Relaxed structures: P63/mmc Zr(10-11) on I4/mcm SrS2(001)

6 cells of Zr(10-11) on 3 of SrS2(001), with [2-1-1-3] along [010]; the film is strained by +1.9% and −3.6% in the plane and +0.9% along its normal. The learned potential PET-MAD placed the film on the substrate, for up to three pairs of terminations. DFT then relaxed up to 6 Å on each side of the interface, with the rest of the substrate held and the rest of the film rigid, and the same atoms of each slab alone.

The interface (S60Sr30Zr60), relaxed in r2SCAN+rVV10:
150
Lattice="6.1029 0 0 0 18.3085 0 0 0 44.8" pbc="T T F"
S 2.316 0.745 7.241
S 3.786 5.364 7.24
S 2.316 6.848 7.241
S 3.786 11.467 7.24
S 2.316 12.951 7.241
S 3.786 17.57 7.24
Sr 3.056 3.053 8.865
Sr 0.003 6.098 8.856
Sr 3.056 9.156 8.865
Sr 0.003 12.201 8.856
Sr 3.056 15.259 8.865
Sr 0.003 18.304 8.856
S 0.743 2.308 10.711
S 5.358 3.8 10.718
S 0.743 8.41 10.711
S 5.358 9.903 10.718
S 0.743 14.513 10.711
S 5.358 16.006 10.718
S 3.799 0.743 10.816
S 2.304 5.358 10.817
S 3.799 6.846 10.816
S 2.304 11.46 10.817
S 3.799 12.949 10.816
S 2.304 17.563 10.817
Sr 0 0 12.685
Sr 3.051 3.051 12.685
Sr 0 6.103 12.685
Sr 3.051 9.154 12.685
Sr 0 12.206 12.685
Sr 3.051 15.257 12.685
S 2.308 0.743 14.594
S 5.359 2.308 14.594
S 0.743 3.795 14.594
S 3.795 5.359 14.594
S 2.308 6.846 14.594
S 5.359 8.411 14.594
S 0.743 9.898 14.594
S 3.795 11.462 14.594
S 2.308 12.949 14.594
S 5.359 14.514 14.594
S 0.743 16 14.594
S 3.795 17.565 14.594
Sr 0 0 16.503
Sr 3.051 3.051 16.503
Sr 0 6.103 16.503
Sr 3.051 9.154 16.503
Sr 0 12.206 16.503
Sr 3.051 15.257 16.503
S 3.795 0.743 18.412
S 0.743 2.308 18.412
S 5.359 3.795 18.412
S 2.308 5.359 18.412
S 3.795 6.846 18.412
S 0.743 8.411 18.412
S 5.359 9.898 18.412
S 2.308 11.462 18.412
S 3.795 12.949 18.412
S 0.743 14.514 18.412
S 5.359 16 18.412
S 2.308 17.565 18.412
Sr 0 0 20.32
Sr 3.051 3.051 20.32
Sr 0 6.103 20.32
Sr 3.051 9.154 20.32
Sr 0 12.206 20.32
Sr 3.051 15.257 20.32
S 2.271 0.76 22.176
S 5.329 2.293 22.23
S 0.706 3.8 22.236
S 3.817 5.378 22.195
S 2.275 6.818 22.199
S 0.743 9.926 22.235
S 3.836 11.469 22.24
S 2.302 12.923 22.187
S 5.364 14.503 22.235
S 0.737 16.016 22.236
S 5.42 8.367 22.292
S 3.765 17.576 22.251
Sr 3.071 9.1 24.025
Sr 6.039 0.013 24.134
Sr 2.992 3.118 24.177
Sr 6.081 6.009 24.24
Sr 3.056 15.231 24.174
Sr 0.105 12.207 24.32
S 2.737 5.807 25.614
S 3.094 12.658 25.581
S 2.451 0.59 25.682
S 0.13 15.033 25.685
S 5.527 3.304 25.811
S 0.983 9.488 25.995
Zr 0.628 1.548 27.404
Zr 2.335 7.659 27.404
Zr 3.3 10.744 27.374
Zr 1.389 4.451 27.461
Zr 4.681 13.6 27.461
Zr 3.638 1.986 27.633
Zr 4.46 5.037 27.635
Zr 1.647 13.829 27.555
Zr 5.647 16.697 27.554
Zr 5.342 8.143 27.741
Zr 2.615 17.263 27.697
Zr 0.315 11.058 28.008
Zr 4.814 0.069 29.819
Zr 0.642 6.214 29.793
Zr 3.8 15.367 29.822
Zr 5.772 3.149 29.914
Zr 2.858 12.333 29.863
Zr 1.66 9.209 29.962
Zr 1.796 0.805 30.171
Zr 2.765 3.84 30.201
Zr 3.73 6.867 30.169
Zr 4.68 9.89 30.229
Zr 0.787 15.995 30.198
Zr 5.901 13.063 30.278
Zr 4 1.933 32.314
Zr 5.018 4.984 32.314
Zr 6.035 8.035 32.314
Zr 0.949 11.087 32.314
Zr 1.966 14.138 32.314
Zr 2.983 17.19 32.314
Zr 0.985 2.716 32.716
Zr 2.002 5.768 32.716
Zr 3.019 8.819 32.716
Zr 4.036 11.871 32.716
Zr 5.053 14.922 32.716
Zr 6.07 17.974 32.716
Zr 2.253 0.772 34.763
Zr 3.27 3.824 34.763
Zr 4.287 6.875 34.763
Zr 5.304 9.927 34.763
Zr 0.219 12.978 34.763
Zr 1.236 16.029 34.763
Zr 5.27 1.406 35.267
Zr 0.185 4.457 35.267
Zr 1.202 7.509 35.267
Zr 2.219 10.56 35.267
Zr 3.236 13.612 35.267
Zr 4.253 16.663 35.267
Zr 1.633 2.564 37.157
Zr 2.65 5.615 37.157
Zr 3.667 8.667 37.157
Zr 4.684 11.718 37.157
Zr 5.701 14.77 37.157
Zr 0.616 17.821 37.157
Zr 3.563 0.18 37.547
Zr 4.581 3.231 37.547
Zr 5.598 6.283 37.547
Zr 0.512 9.334 37.547
Zr 1.529 12.386 37.547
Zr 2.546 15.437 37.547

The strained slab of P63/mmc Zr(10-11) alone (Zr60), relaxed in r2SCAN+rVV10:
60
Lattice="6.1029 0 0 0 18.3085 0 0 0 24" pbc="T T F"
Zr 0.352 1.293 6.942
Zr 1.37 4.343 6.943
Zr 2.388 7.396 6.943
Zr 3.405 10.446 6.943
Zr 4.422 13.498 6.943
Zr 5.439 16.548 6.943
Zr 3.351 1.963 7.347
Zr 4.368 5.013 7.346
Zr 5.386 8.065 7.345
Zr 0.299 11.116 7.347
Zr 1.316 14.168 7.345
Zr 2.334 17.219 7.347
Zr 4.783 0.095 9.279
Zr 5.8 3.146 9.279
Zr 0.715 6.198 9.279
Zr 1.732 9.249 9.28
Zr 2.749 12.301 9.278
Zr 3.766 15.351 9.28
Zr 1.722 0.776 9.722
Zr 2.739 3.827 9.722
Zr 3.757 6.879 9.722
Zr 4.773 9.93 9.722
Zr 5.791 12.982 9.722
Zr 0.705 16.032 9.722
Zr 3.977 1.909 11.797
Zr 4.994 4.96 11.797
Zr 6.012 8.011 11.797
Zr 0.926 11.063 11.797
Zr 1.943 14.114 11.797
Zr 2.96 17.166 11.797
Zr 0.962 2.693 12.2
Zr 1.979 5.744 12.2
Zr 2.996 8.796 12.2
Zr 4.013 11.847 12.2
Zr 5.03 14.898 12.2
Zr 6.047 17.95 12.2
Zr 2.23 0.748 14.247
Zr 3.247 3.8 14.247
Zr 4.264 6.851 14.247
Zr 5.281 9.903 14.247
Zr 0.196 12.954 14.247
Zr 1.213 16.006 14.247
Zr 5.247 1.382 14.751
Zr 0.162 4.434 14.751
Zr 1.179 7.485 14.751
Zr 2.196 10.536 14.751
Zr 3.213 13.588 14.751
Zr 4.23 16.639 14.751
Zr 1.61 2.54 16.641
Zr 2.627 5.592 16.641
Zr 3.644 8.643 16.641
Zr 4.661 11.694 16.641
Zr 5.678 14.746 16.641
Zr 0.593 17.797 16.641
Zr 3.541 0.156 17.031
Zr 4.558 3.207 17.031
Zr 5.575 6.259 17.031
Zr 0.489 9.31 17.031
Zr 1.506 12.362 17.031
Zr 2.523 15.413 17.031
